Relaxed structures: amorphous SiO2/HfO2 with an oxide layer of 50% Ho and 50% Sc

Each slab has the added oxide between SiO2 below and HfO2 above. Learned potentials melted, quenched and relaxed it. DFT then relaxed only its middle, for up to 12 steps.

A slab (Hf24Ho4O108Sc4Si24), relaxed in r2SCAN:
164
Lattice="10.5 0 0 0 10.5 0 0 0 29" pbc="T T F"
O 4.413 2.258 5.312
O 3.94 5.146 5.362
O 2.058 3.404 5.501
O 4.41 7.723 5.616
O 5.436 10.142 5.703
O 2.868 0.084 5.772
Si 3.628 3.621 5.846
O 1.858 6.798 5.771
O 9.622 7.086 5.82
O 0.536 1.276 6.009
O 7.02 7.79 5.978
Si 4.308 0.776 6.06
Si 3.434 6.524 6.098
O 0.703 9.109 6.19
O 10.113 3.799 6.341
Si 5.616 8.594 6.267
Si 0.883 2.815 6.43
Si 0.564 7.515 6.448
O 7.891 5.193 6.45
Si 1.424 10.497 6.509
Si 8.194 6.815 6.571
Si 8.693 3.921 7.115
O 8.135 2.381 7.162
O 3.928 3.719 7.434
O 4.317 1.161 7.652
O 3.536 6.479 7.708
O 1.507 2.741 7.946
O 5.439 8.671 7.884
O 0.491 7.145 8.044
O 1.609 0.13 8.131
O 6.822 0.281 8.18
O 8.406 7.182 8.152
Si 7.302 1.797 8.446
Si 4.563 2.6 8.389
O 6.127 2.892 8.487
O 8.848 4.271 8.675
Si 1.221 1.483 8.933
Si 6.03 9.64 9.034
Si 9.74 7.282 9.09
Si 3.434 6.19 9.28
O 10.238 1.665 9.579
O 2.372 5.018 9.58
O 4.864 5.54 9.642
O 4.135 2.755 9.883
O 7.902 1.5 9.963
O 9.911 8.594 9.956
O 7.299 9.299 10.034
Si 8.658 4.936 10.108
O 9.785 6.081 10.165
O 4.945 10.164 10.197
O 2.093 1.367 10.318
O 2.963 7.401 10.285
O 7.314 5.674 10.458
O 0.543 3.758 10.6
Si 7.852 0.101 10.867
Si 9.966 2.62 10.916
Si 5.774 5.763 10.947
Si 1.774 4.644 11.022
Si 3.211 2.234 11.051
O 8.702 3.716 11.194
O 5.566 7.266 11.406
Si 10.08 8.837 11.562
O 9.236 10.254 11.62
Si 5.159 0.101 11.796
Si 2.217 7.403 11.772
O 1.186 8.681 11.811
O 2.747 3.575 11.856
O 1.43 5.952 11.87
O 6.719 0.514 11.958
O 4.182 1.424 12.069
O 5.642 4.644 12.125
O 10.173 1.993 12.342
O 9.371 7.926 12.669
O 4.808 9.65 13.039
O 3.155 7.346 13.059
Sc 5.105 7.669 13.232
Ho 7.582 4.768 13.347
Ho 4.723 3.208 13.79
O 6.961 6.907 13.876
Hf 9.691 1.649 14.226
O 8.086 3.012 14.508
Hf 8.806 7.6 14.553
O 0.776 0.576 14.713
O 5.543 1.467 14.671
O 9.087 5.678 14.704
O 2.963 2.925 14.769
O 8.375 0.332 14.864
O 5.897 4.743 14.865
O 4.825 7.831 15.315
Ho 4.484 10.112 15.349
O 10.445 2.972 15.628
O 10.072 8.595 15.875
O 2.66 9.056 15.899
Hf 7.093 1.366 16.03
Hf 6.215 6.409 15.975
O 7.474 8.087 16.081
Hf 1.803 2.984 16.273
Sc 8.881 4.231 16.286
Hf 1.045 9.968 16.279
Ho 2.997 6.935 16.373
O 2.224 4.925 16.731
O 5.521 0.403 17.073
O 2.056 1.12 17.097
O 7.644 2.818 17.205
O 7.544 5.59 17.206
Sc 8.651 9.07 17.318
O 4.755 6.178 17.404
O 10.098 5.277 17.463
O 8.418 0.472 17.563
O 1.699 7.215 18.142
O 0.76 9.776 18.359
O 1.353 3.111 18.461
O 4.769 3.223 18.489
Hf 1.28 5.1 18.579
O 9.21 7.876 18.755
Sc 4.931 1.325 18.932
Hf 8.532 5.712 18.976
Hf 1.409 1.227 19.109
Hf 8.349 1.909 19.124
Hf 4.861 5.04 19.09
O 8.86 3.805 19.212
Hf 0.57 8.072 19.459
O 3.175 0.656 19.724
O 6.678 0.988 19.728
O 3.042 5.492 19.706
O 6.626 5.722 19.744
O 10.036 0.995 19.769
O 10.44 6.048 19.834
O 1.369 2.062 21.389
O 4.87 2.059 21.387
O 8.371 2.059 21.387
O 1.369 7.312 21.396
O 4.869 7.31 21.391
O 8.374 7.309 21.394
O 1.372 4.786 21.589
O 4.87 4.786 21.587
O 8.373 4.784 21.587
O 1.372 10.035 21.586
O 4.872 10.034 21.584
O 8.375 10.033 21.586
Hf 3.122 0.649 21.872
Hf 6.624 0.647 21.871
Hf 10.123 0.649 21.873
Hf 3.121 5.901 21.88
Hf 6.623 5.898 21.878
Hf 10.122 5.9 21.881
Hf 1.371 3.312 22.975
Hf 4.871 3.31 22.973
Hf 8.372 3.31 22.973
Hf 1.372 8.565 22.979
Hf 4.872 8.563 22.975
Hf 8.374 8.562 22.977
O 3.124 2.018 23.343
O 6.622 2.018 23.341
O 10.119 2.017 23.346
O 6.619 7.27 23.346
O 3.12 4.458 23.402
O 6.622 4.458 23.401
O 10.122 4.458 23.403
O 3.127 7.269 23.351
O 10.12 7.267 23.355
O 3.121 9.711 23.399
O 6.623 9.711 23.398
O 10.124 9.709 23.402

A slab (Hf24Ho4O108Sc4Si24), relaxed in r2SCAN:
164
Lattice="10.5 0 0 0 10.5 0 0 0 29" pbc="T T F"
O 0.461 9.756 5.186
O 0.655 1.933 5.291
O 9.621 7.134 5.381
O 3.019 0.403 5.619
O 9.746 4.379 5.685
Si 1.363 0.512 5.795
Si 9.87 8.713 5.879
O 8.379 9.39 5.869
Si 10.28 2.947 6.276
Si 9.252 5.818 6.329
O 5.738 10.232 6.298
O 7.651 5.815 6.734
O 3.642 8.702 6.737
Si 4.124 10.233 6.676
O 8.962 2.128 6.814
O 4.944 6.432 6.812
Si 7.14 9.61 6.926
O 2.16 6.698 7.275
O 0.056 8.493 7.332
O 1.25 0.537 7.412
Si 3.674 7.267 7.447
Si 6.43 6.566 7.527
O 0.745 3.134 7.591
O 6.796 8.162 7.59
O 10.139 5.967 7.685
Si 0.728 7.141 7.928
O 7.773 0.113 8.04
O 4.055 0.388 8.169
Si 8.644 1.46 8.266
Si 0.999 1.764 8.448
O 6.143 5.999 9.048
O 3.961 7.389 9.042
O 10.053 1.369 9.121
O 7.663 2.48 9.137
O 2.286 1.993 9.4
Si 3.776 1.244 9.495
O 0.804 7.259 9.521
O 5.059 2.197 9.582
Si 5.205 6.896 10.021
Si 6.497 2.467 10.287
O 8.797 7.115 10.494
O 6.211 8.03 10.61
Si 10.348 6.596 10.666
O 3.652 0.313 10.798
O 0.146 5.02 10.882
O 6.179 3.789 11.2
O 4.696 5.976 11.246
O 6.935 1.293 11.305
Si 7.685 7.963 11.363
O 8.182 9.505 11.533
O 3.463 3.63 11.552
Si 4.806 4.444 11.849
Ho 1.42 3.66 11.915
O 0.402 7.334 12.017
O 1.445 1.023 12.096
Si 2.948 0.313 12.247
Si 7.91 0.424 12.239
O 9.351 1.166 12.45
O 2.743 9.244 12.635
O 7.509 7.327 12.813
Si 0.249 1.043 13.256
O 1.925 5.371 13.269
Si 0.781 6.523 13.332
O 3.758 1.084 13.384
O 4.992 4.675 13.478
O 7.19 0.355 13.683
O 0.586 2.55 13.886
O 9.99 5.747 13.896
Si 2.792 8.455 14.033
Ho 6.27 6.324 14.116
O 4.01 7.365 14.128
O 1.313 7.725 14.332
O 0.342 10.414 14.369
O 7.763 4.909 14.995
Ho 3.327 5.304 15.02
Si 7.09 10.399 15.241
Si 9.25 5.506 15.293
O 3.054 9.415 15.301
Ho 4.236 0.747 15.372
O 5.756 9.473 15.393
Sc 10.251 9.07 15.742
O 8.427 9.639 15.654
O 6.511 1.285 16.047
Hf 0.802 2.656 15.951
O 2.051 4.106 16.159
O 9.84 4.306 16.245
O 5.608 6.475 16.195
O 9.41 6.886 16.151
Sc 4.426 8.127 16.23
O 2.336 1.335 16.281
O 9.407 1.786 16.387
Sc 7.99 3.197 16.391
O 2.783 6.836 16.41
O 0.17 9.812 17.624
O 7.64 4.956 17.828
O 4.329 10.313 17.826
O 4.313 2.316 18.05
O 0.771 2.157 18.133
O 4.258 5.059 18.07
O 7.664 2.352 18.192
Hf 9.264 6.331 18.204
O 0.686 7.108 18.233
O 7.628 7.54 18.164
O 4.34 7.639 18.212
O 7.671 10.325 18.185
Hf 9.382 0.915 18.334
Hf 2.647 1.1 18.265
Hf 5.996 6.179 18.307
Hf 2.63 6.336 18.312
Hf 6.011 1.014 18.432
O 9.685 4.718 19.378
O 2.255 4.686 19.49
Hf 0.614 8.758 19.508
O 2.327 9.973 19.462
Hf 4.258 3.668 19.588
Hf 0.686 3.453 19.705
Sc 7.728 3.708 19.675
Hf 7.67 8.891 19.664
Hf 4.199 8.969 19.675
O 5.989 4.78 19.832
O 9.521 9.98 19.878
O 5.893 10.067 19.897
O 9.381 7.452 20.017
O 2.544 2.204 20.056
O 5.891 2.233 20.078
O 9.49 2.174 20.063
O 2.527 7.515 20.054
O 5.952 7.508 20.091
O 0.707 3.377 21.739
O 4.204 3.378 21.736
O 7.706 3.379 21.736
O 0.71 8.63 21.732
O 4.208 8.629 21.734
O 7.71 8.63 21.733
O 0.707 0.85 21.932
O 4.207 0.851 21.929
O 7.709 0.853 21.93
O 0.704 6.102 21.933
O 4.208 6.102 21.931
O 7.705 6.101 21.931
Hf 2.456 1.966 22.22
Hf 5.958 1.966 22.218
Hf 9.458 1.967 22.221
Hf 2.456 7.215 22.216
Hf 5.957 7.217 22.217
Hf 9.454 7.215 22.219
Hf 0.705 4.629 23.322
Hf 4.206 4.629 23.321
Hf 7.704 4.629 23.321
Hf 0.707 9.877 23.32
Hf 4.207 9.88 23.318
Hf 7.708 9.88 23.318
O 2.457 0.525 23.746
O 5.956 0.525 23.743
O 9.456 0.526 23.748
O 2.457 3.334 23.693
O 5.956 3.333 23.691
O 9.458 3.335 23.693
O 2.456 5.775 23.744
O 5.956 5.775 23.745
O 9.453 5.775 23.747
O 2.456 8.584 23.687
O 5.959 8.585 23.689
O 9.457 8.584 23.689

A slab (Hf24Ho4O108Sc4Si24), relaxed in r2SCAN:
164
Lattice="10.5 0 0 0 10.5 0 0 0 29" pbc="T T F"
O 3.448 8.718 5.271
O 0.634 7.739 5.425
O 6.03 9.548 5.4
O 8.596 8.468 5.759
O 4.009 0.845 5.867
O 7.993 0.663 6.032
Si 2.166 7.961 5.996
Si 4.506 9.771 5.982
O 9.42 3.087 6.15
O 9.349 5.873 6.242
O 2.666 6.396 6.223
Si 7.485 9.611 6.173
O 3.148 3.468 6.334
Si 9.773 7.464 6.315
O 10.472 0.589 6.416
Si 9.185 1.55 6.71
Si 3.411 1.947 6.929
Si 2.521 4.906 6.931
Si 9.834 4.478 6.956
O 0.948 4.583 7.105
O 1.863 9.152 7.111
Si 1.078 0.036 7.472
O 2.069 1.305 7.588
O 4.611 9.432 7.58
O 7.209 9.273 7.736
O 10.144 7.732 7.892
O 4.399 2.02 8.227
O 8.902 1.745 8.31
O 3.348 5.159 8.288
O 9.188 4.302 8.444
Si 5.838 8.989 8.534
O 0.243 10.16 8.812
O 5.655 7.423 8.923
Si 0.165 8.562 9.197
O 1.611 7.951 9.627
Si 3.642 4.893 9.806
O 5.254 5.015 9.822
Si 8.682 1.879 9.927
Si 3.833 2.04 9.853
Si 6.207 6.289 9.945
Si 9.054 4.774 9.959
O 7.769 5.831 9.975
O 3.04 3.439 10.081
O 5.689 9.571 10.059
O 7.106 1.999 10.181
O 2.792 0.887 10.373
O 9.668 8.594 10.473
O 9.172 3.299 10.643
O 10.252 5.619 10.639
O 9.267 0.681 10.81
O 3.008 5.987 10.768
Si 2.368 7.455 10.973
O 4.889 2.108 11.086
O 5.983 7.156 11.355
O 3.613 8.429 11.352
Si 5.229 8.678 11.379
Si 6.384 2.67 11.488
Si 9.831 9.846 11.55
O 6.67 4.211 11.739
Si 1.912 0.861 11.773
O 0.976 10.011 11.773
O 0.956 2.074 12.084
O 1.245 7.201 12.116
Si 0.119 6.021 12.18
O 5.726 9.375 12.71
O 6.679 1.969 12.917
Ho 7.233 5.908 12.887
O 9.1 9.542 12.916
O 9.292 6.527 12.992
O 3.001 0.748 13.07
O 0.5 4.811 13.171
Sc 5.386 0.636 13.51
Ho 10.489 2.827 13.817
O 6.842 7.315 14.523
Si 2.817 1.397 14.619
O 6.959 4.548 14.578
Ho 7.915 9.278 14.682
O 1.778 2.566 14.779
Sc 10.139 5.977 14.939
O 4.164 6.33 14.912
O 1.435 6.81 14.892
O 6.612 0.514 15.047
O 4.364 1.752 14.997
O 9.782 0.343 15.352
Ho 0.931 9.113 15.378
Sc 6.333 2.678 15.479
O 9.635 4.157 15.495
O 2.535 0.152 15.63
O 9.523 7.851 15.575
Hf 6.013 5.933 15.713
Si 2.807 6.552 15.719
O 5.082 4.163 16.152
O 2.862 8.056 16.396
O 7.93 2.445 16.946
O 2.624 5.505 17.017
O 7.784 5.984 17.144
Sc 4.094 0.647 17.152
Hf 9.22 0.77 17.19
O 8.082 9.449 17.216
O 10.408 5.95 17.379
O 0.19 9.352 17.42
O 5.399 9.498 17.439
O 5.406 2.193 17.478
O 10.426 2.427 17.543
Hf 9.228 4.152 17.489
O 5.182 6.345 17.604
Hf 9.214 7.714 17.64
O 2.856 2.205 17.812
Hf 3.995 3.911 17.799
Hf 4.066 8.104 18.046
O 3.035 9.932 18.396
Hf 1.355 5.874 18.9
O 8.002 0.762 18.999
Hf 6.718 2.346 18.984
Hf 1.282 2.544 19.019
O 7.778 4.177 18.978
Hf 6.66 5.982 18.981
Hf 6.757 9.574 18.962
O 7.804 7.697 19.11
Hf 1.316 9.329 19.092
O 2.51 4.269 19.239
O 2.501 7.525 19.178
O 5.284 4.176 19.377
O 10.498 4.221 19.368
O 10.491 7.652 19.406
O 0.432 0.676 19.465
O 5.471 0.675 19.541
O 5.37 7.816 19.576
O 6.516 2.442 21.133
O 1.266 2.452 21.132
O 1.269 5.94 21.127
O 6.518 5.944 21.13
O 1.268 9.443 21.131
O 6.519 9.438 21.132
O 3.991 2.441 21.326
O 9.239 2.446 21.323
O 3.993 5.941 21.323
O 9.242 5.944 21.32
O 3.993 9.44 21.323
O 9.244 9.447 21.326
Hf 5.107 0.691 21.616
Hf 10.357 0.697 21.616
Hf 5.108 4.193 21.616
Hf 10.36 4.195 21.613
Hf 5.111 7.691 21.616
Hf 10.36 7.693 21.611
Hf 2.523 2.443 22.714
Hf 7.773 2.443 22.716
Hf 2.524 5.941 22.712
Hf 7.776 5.942 22.713
Hf 2.524 9.44 22.713
Hf 7.774 9.441 22.715
O 1.23 0.699 23.085
O 3.67 0.69 23.139
O 6.48 0.692 23.086
O 8.921 0.694 23.141
O 1.231 4.199 23.089
O 3.673 4.191 23.14
O 6.482 4.196 23.086
O 8.924 4.194 23.139
O 1.232 7.692 23.083
O 3.673 7.691 23.14
O 6.483 7.693 23.09
O 8.924 7.692 23.136

A slab (Hf24Ho4O108Sc4Si24), relaxed in r2SCAN:
164
Lattice="10.5 0 0 0 10.5 0 0 0 29" pbc="T T F"
O 0.962 0.732 5.531
O 6.463 9.793 5.477
O 8.982 10.395 5.538
O 8.366 7.775 5.715
O 3.79 0.089 5.759
O 9.45 2.54 5.779
O 7.145 3.904 5.858
Si 9.97 1.032 6.138
O 9.337 5.275 6.088
Si 7.912 9.303 6.056
O 4.889 5.607 6.161
O 4.597 8.189 6.205
Si 5.062 9.721 6.315
Si 2.286 0.317 6.395
O 4.737 3.018 6.401
Si 8.681 3.822 6.426
Si 5.747 4.28 6.593
Si 9.066 6.73 6.77
Si 4.341 6.861 7.066
O 0.046 7.358 7.1
O 1.889 9.407 7.106
O 2.49 1.681 7.268
O 2.732 6.909 7.411
Si 3.699 2.698 7.591
Si 1.471 7.931 7.664
O 7.829 9.237 7.69
O 9.979 0.842 7.754
O 5.452 10.163 7.854
O 8.748 3.639 8.046
O 8.011 6.479 8.03
O 3.157 4.156 8.131
O 6.177 4.528 8.144
O 5.326 6.929 8.376
Si 6.807 9.943 8.744
O 4.516 2.015 8.81
O 0.675 4.201 8.77
Si 6.609 5.971 8.75
O 1.203 8.085 9.214
O 7.819 0.63 9.297
Si 9.444 0.801 9.268
Si 9.758 3.677 9.286
Si 2.167 4.257 9.437
O 9.824 2.203 9.943
O 6.317 9.244 10.074
O 10.276 10.176 10.133
O 2.45 2.849 10.233
Si 3.759 1.889 10.315
O 9.235 4.682 10.437
O 2.296 5.49 10.433
O 6.655 5.912 10.356
Si 0.652 8.862 10.475
O 3.26 0.375 10.669
O 10.243 7.86 11.354
O 2.038 8.809 11.401
O 4.629 2.268 11.624
Si 6.312 9.282 11.688
Si 6.761 6.319 11.916
Si 3.229 9.847 11.949
Si 9.188 4.506 12.039
Ho 1.441 6.525 12.049
O 7.16 7.904 11.983
O 4.752 9.215 12.093
O 7.25 10.409 12.406
O 9.132 2.97 12.494
O 7.988 5.481 12.569
O 5.391 6.172 12.745
O 0.074 4.986 12.756
Ho 9.229 8.837 13.06
Si 4.774 2.662 13.226
Hf 7.976 1.617 13.429
O 6.378 2.726 13.366
O 4 4.099 13.376
O 2.741 10.167 13.413
O 9.869 0.368 13.597
O 2.845 6.418 13.727
Si 4.29 5.621 13.814
O 0.244 7.673 14.237
O 4.196 1.738 14.388
O 7.813 8.17 14.464
Sc 0.016 3.825 14.557
O 8.59 3.423 14.889
O 8.009 0.847 15.248
Ho 3.458 0.052 15.394
O 4.689 5.779 15.355
Sc 1.603 6.86 15.396
Hf 10.158 0.479 15.587
O 0.27 5.408 15.589
Ho 8.976 6.975 15.814
Sc 7.226 9.537 15.756
O 0.431 2.381 15.939
O 5.224 9.393 15.905
O 7.388 5.48 16.093
Si 7.789 3.907 16.19
O 9.389 9.205 16.199
O 1.37 10.144 16.318
O 6.378 3.312 16.649
Hf 5.493 5.549 17.155
O 7.113 7.958 17.302
O 1.769 7.547 17.352
O 8.82 3.755 17.479
O 6.765 0.349 17.631
O 4.096 0.438 17.685
O 9.722 0.682 17.779
O 4.294 4.017 17.802
O 4.521 7.279 17.845
O 9.649 7.313 17.876
Hf 0.2 9.037 17.864
Sc 5.452 2.079 17.978
Hf 0.11 2.712 17.989
Hf 5.509 9.164 18.006
O 1.215 4.325 18.342
O 6.755 5.63 18.832
O 1.702 1.903 18.88
Hf 8.1 7.446 19.146
Hf 2.926 7.512 19.071
Hf 8.102 0.483 19.163
Hf 2.89 3.854 19.22
Hf 2.884 0.415 19.297
O 6.897 2.287 19.321
O 1.666 9.294 19.261
Hf 7.952 4.08 19.357
O 6.893 9.193 19.524
O 9.402 9.234 19.587
O 4.121 2.151 19.732
O 9.427 2.394 19.698
O 3.535 5.711 19.745
O 4.149 9.137 19.652
O 9.148 5.669 19.81
O 2.888 0.46 21.373
O 8.141 0.466 21.359
O 2.889 3.95 21.38
O 8.142 3.962 21.359
O 2.891 7.448 21.372
O 8.144 7.46 21.356
O 0.166 0.462 21.568
O 5.412 0.462 21.556
O 0.167 3.96 21.571
O 5.414 3.96 21.562
O 0.17 7.463 21.563
O 5.415 7.458 21.553
Hf 9.552 5.712 21.847
Hf 4.298 9.208 21.85
Hf 9.553 9.212 21.848
Hf 4.294 2.21 21.858
Hf 9.551 2.212 21.851
Hf 4.297 5.708 21.858
Hf 6.882 0.463 22.941
Hf 6.886 3.962 22.944
Hf 6.885 7.461 22.939
Hf 1.634 0.458 22.959
Hf 1.632 3.957 22.964
Hf 1.634 7.457 22.957
O 2.925 2.202 23.337
O 8.173 2.216 23.316
O 2.924 5.707 23.332
O 8.174 5.716 23.311
O 2.925 9.203 23.32
O 8.173 9.213 23.309
O 0.482 2.209 23.388
O 5.734 2.212 23.378
O 0.481 5.712 23.384
O 5.734 5.715 23.378
O 0.483 9.21 23.385
O 5.734 9.212 23.371

A slab (Hf24Ho4O108Sc4Si24), relaxed in r2SCAN:
164
Lattice="10.5 0 0 0 10.5 0 0 0 29" pbc="T T F"
O 3.967 4.629 5.158
O 3.258 1.998 5.394
O 1.226 3.705 5.45
O 4.621 7.228 5.491
Si 2.859 3.557 5.753
O 6.643 5.344 5.821
Si 5.016 5.669 5.905
O 9.648 1.973 6.222
O 9.304 4.615 6.201
O 6.356 9.007 6.156
O 3.869 9.921 6.21
O 8.404 7.239 6.259
Si 10.417 3.417 6.432
Si 4.815 8.59 6.425
O 8.76 9.915 6.383
Si 3.644 0.997 6.64
Si 8.084 5.656 6.586
Si 7.81 8.662 6.788
Si 8.967 0.831 7.171
O 5.014 1.647 7.229
O 2.965 3.715 7.365
O 4.716 5.544 7.483
O 7.546 1.38 7.729
O 2.458 1.23 7.782
O 0.539 3.223 7.951
O 4.599 8.04 7.955
O 2.336 6.853 8.139
O 8.011 5.58 8.215
Si 2.073 2.758 8.317
Si 6.07 1.26 8.376
Si 3.93 6.607 8.381
O 7.625 8.585 8.421
O 9.85 0.458 8.465
O 5.637 10.237 8.744
O 10.43 6.488 8.939
O 0.984 8.976 9.03
Si 1.221 7.404 9.176
Si 9.023 5.801 9.448
Si 6.618 9.209 9.54
Si 0.378 10.365 9.563
O 5.978 2.134 9.726
O 2.488 3.288 9.786
O 4.088 6.179 9.925
O 1.499 0.834 10.155
O 9.281 4.447 10.3
O 8.147 6.764 10.413
O 5.667 8.31 10.482
O 7.593 9.972 10.611
O 1.772 7.247 10.705
O 10.18 9.947 11.01
Si 3.11 6.476 11.181
Si 5.892 2.572 11.288
Si 2.903 3.577 11.319
O 4.498 3.372 11.482
O 7.191 3.46 11.625
Si 8.737 9.672 11.697
Si 8.721 4.016 11.796
O 2.626 5.099 11.829
Si 7.986 6.799 12.022
Sc 1.668 0.819 12.126
Si 5.378 8.031 12.057
O 3.886 7.41 12.244
O 5.805 1.333 12.327
O 1.954 2.73 12.301
O 8.734 8.19 12.362
O 6.452 6.914 12.522
O 9.714 3.074 12.573
O 8.605 5.451 12.629
O 5.492 9.357 12.937
O 8.698 0.171 12.957
O 3.371 0.467 13.104
Si 4.978 0.355 13.322
O 0.593 0.856 13.936
Sc 0.564 3.268 14.062
Si 9.731 10.492 14.191
O 10.133 8.97 14.552
O 0.563 5.162 14.726
Ho 1.057 7.296 14.757
O 5.263 0.587 14.91
O 2.508 8.97 14.878
O 2.291 2.74 15.075
O 2.925 6.349 15.395
O 5.795 7.805 15.446
O 8.887 0.355 15.518
Ho 2.463 0.639 15.519
O 9.538 3.193 15.628
O 8.647 6.688 15.64
Hf 3.906 7.976 15.883
Ho 2.918 4.37 16.265
O 5.34 4.902 16.297
Hf 6.808 6.342 16.299
Sc 9.848 5.088 16.359
Ho 9.152 8.751 16.559
Hf 5.791 0.627 16.892
Hf 9.085 1.825 16.887
O 0.554 7.584 16.904
O 3.992 9.815 16.947
O 0.72 0.903 16.968
O 7.081 2.204 17.083
O 4.479 2.082 17.286
O 0.947 4.2 17.315
O 7.698 4.818 17.533
O 7.701 10.172 17.612
Hf 5.883 3.755 17.921
O 3.842 7.37 17.871
O 7.304 7.56 17.872
O 3.77 4.254 18.382
O 9.817 5.916 18.402
O 10.347 9.494 18.642
O 9.832 2.224 18.732
Hf 3.856 9.243 18.929
O 5.548 10.439 18.89
O 2.688 0.375 19.049
Hf 0.72 0.754 18.958
Hf 0.461 7.515 18.951
Hf 0.422 4.21 19.221
O 5.893 5.444 19.238
Hf 7.156 9.094 19.2
Sc 3.748 2.161 19.257
O 1.792 5.755 19.402
Hf 7.949 5.819 19.408
Hf 3.853 6.002 19.352
O 5.55 2.789 19.741
O 1.835 2.749 19.758
O 8.864 7.836 19.813
O 5.447 8.112 19.812
O 2.224 8.243 19.764
O 9.015 4.291 20.033
O 0.297 1.406 21.397
O 3.801 1.407 21.402
O 7.298 1.409 21.4
O 0.299 6.656 21.398
O 3.801 6.657 21.4
O 7.294 6.657 21.402
O 0.301 3.932 21.593
O 3.802 3.934 21.593
O 7.296 3.934 21.595
O 0.299 9.184 21.593
O 3.802 9.183 21.594
O 7.297 9.185 21.592
Hf 2.051 2.818 21.881
Hf 5.549 2.816 21.885
Hf 9.048 2.818 21.882
Hf 2.05 8.069 21.879
Hf 5.55 8.066 21.883
Hf 9.048 8.069 21.882
Hf 0.3 0.156 22.982
Hf 3.802 0.153 22.985
Hf 7.3 0.154 22.984
Hf 0.301 5.403 22.981
Hf 3.801 5.403 22.984
Hf 7.298 5.402 22.986
O 2.046 1.449 23.354
O 5.553 1.447 23.36
O 9.052 1.448 23.357
O 2.053 4.255 23.408
O 5.548 4.253 23.415
O 9.049 4.254 23.408
O 2.047 6.697 23.351
O 5.549 6.696 23.358
O 9.051 6.695 23.352
O 2.052 9.508 23.406
O 5.55 9.504 23.411
O 9.048 9.505 23.408

A slab (Hf24Ho4O108Sc4Si24), relaxed in r2SCAN:
164
Lattice="10.5 0 0 0 10.5 0 0 0 29" pbc="T T F"
O 2.502 4.258 5.204
O 5.231 5.897 5.426
O 10.445 3.09 5.622
Si 3.899 4.96 5.853
O 7.493 2.953 6.048
O 7.966 6.501 6.082
Si 1.437 3.488 6.217
O 4.702 3.563 6.181
Si 9.06 3.06 6.563
Si 6.396 6.218 6.57
O 0.376 6.528 6.595
O 3.147 6.063 6.826
O 2.119 2.193 6.881
Si 6.14 3.351 6.93
Si 9.309 6.097 6.965
O 9.16 4.525 7.207
O 5.918 7.503 7.426
O 6.425 4.864 7.507
Si 1.668 5.991 7.516
O 9.197 1.808 7.596
O 1.319 4.409 7.577
O 5.834 2.175 8
O 3.481 0.656 8.246
O 5.696 10.062 8.164
Si 2.323 1.757 8.433
O 9.209 6.753 8.414
Si 6.169 8.598 8.585
Si 5.029 0.92 8.664
O 7.749 8.847 8.776
O 0.892 1.212 8.955
O 1.892 6.64 8.996
Si 9.854 1.72 9.078
O 2.902 2.898 9.416
Si 8.932 7.961 9.417
O 9.856 3.277 9.569
O 10.434 8.579 9.559
Si 1.184 7.655 10.125
O 5.547 8.497 10.094
O 5.146 0.728 10.293
O 9.246 0.805 10.293
O 2.358 8.669 10.624
Si 2.779 3.713 10.781
O 4.049 4.728 10.82
O 8.304 7.398 10.785
Si 10.225 3.898 11.014
O 1.309 4.388 11.013
Si 5.519 9.818 11.09
O 9.072 4.972 11.392
O 0.622 6.935 11.435
O 6.437 5.822 11.747
Si 9.165 1.367 11.836
O 7.768 2.19 11.817
Si 8.052 6.2 11.82
O 10.245 2.594 11.999
O 2.936 2.757 12.107
Si 5.101 4.95 12.059
Si 2.727 9.165 12.114
O 6.709 10.077 12.111
O 4.325 9.443 12.171
O 2.064 0.145 12.338
O 5.643 3.509 12.546
Si 7.04 2.907 13.041
O 9.439 0.389 13.102
Si 2.648 1.439 13.086
O 4.098 5.477 13.241
O 8.45 6.752 13.29
O 2.375 8.131 13.318
Ho 0.299 7.063 13.49
O 7.923 4.095 13.758
O 4.026 1.237 13.914
O 0.18 4.799 13.873
O 1.517 2.128 14.024
Ho 2.278 4.232 14.024
Sc 5.951 10.299 13.97
O 6.805 1.795 14.172
O 5.639 8.424 14.534
Si 9.291 10.077 14.534
Si 9.297 4.351 14.64
Ho 4.014 7.151 14.593
O 10.053 8.672 14.566
O 7.752 9.7 14.818
Ho 7.48 7.467 15.22
O 9.426 2.941 15.432
O 2.363 5.96 15.509
O 9.022 5.555 15.692
O 5.627 6.113 15.809
O 9.791 0.411 15.884
O 2.337 0.475 15.938
Sc 4.008 1.805 15.908
Sc 0.759 1.953 15.898
Sc 7.289 2.322 16.024
O 2.484 3.365 16.035
O 5.581 0.53 16.099
O 5.523 3.18 16.546
Hf 2.125 5.109 17.296
Hf 5.939 5.108 17.432
O 0.425 3.85 17.549
O 7.643 6.527 17.496
O 7.688 1.183 17.627
O 7.722 3.862 17.573
O 0.483 6.386 17.55
O 4.132 9.114 17.649
O 0.574 9.128 17.685
O 7.594 9.194 17.689
Hf 2.347 10.25 17.723
Hf 9.295 5.317 17.805
O 0.809 1.181 17.992
O 4 4.636 17.997
Hf 5.897 10.441 17.957
Hf 9.411 10.448 17.996
O 3.65 1.337 18.067
O 2.497 6.678 18.87
O 5.67 6.672 18.952
Hf 0.61 7.725 19.117
Hf 7.535 7.766 19.14
Hf 7.585 2.581 19.213
Hf 0.431 2.725 19.237
Hf 4.23 2.931 19.165
Hf 4.081 7.842 19.239
O 5.85 1.469 19.308
O 9.301 6.673 19.386
O 9.311 1.418 19.451
O 2.289 3.567 19.631
O 5.968 3.97 19.632
O 9.321 3.986 19.63
O 9.348 9.178 19.628
O 5.856 9.149 19.68
O 2.336 9.19 19.673
O 0.594 2.744 21.31
O 4.091 2.744 21.31
O 7.593 2.747 21.309
O 0.595 7.995 21.312
O 4.093 7.995 21.313
O 7.596 7.996 21.312
O 0.598 0.02 21.506
O 4.097 0.02 21.506
O 7.598 0.022 21.503
O 0.6 5.272 21.507
O 4.098 5.271 21.506
O 7.599 5.273 21.504
Hf 2.348 4.156 21.796
Hf 5.848 4.158 21.794
Hf 9.348 4.158 21.794
Hf 2.347 9.407 21.798
Hf 5.847 9.408 21.795
Hf 9.347 9.408 21.796
Hf 0.598 1.493 22.894
Hf 4.098 1.494 22.895
Hf 7.599 1.494 22.893
Hf 0.6 6.743 22.896
Hf 4.1 6.741 22.896
Hf 7.6 6.743 22.896
O 2.349 0.345 23.32
O 5.85 0.346 23.319
O 9.348 0.346 23.32
O 2.344 2.786 23.269
O 5.845 2.788 23.265
O 9.345 2.788 23.265
O 2.351 5.595 23.321
O 5.851 5.596 23.32
O 9.349 5.596 23.32
O 2.345 8.036 23.271
O 5.846 8.037 23.268
O 9.348 8.037 23.27
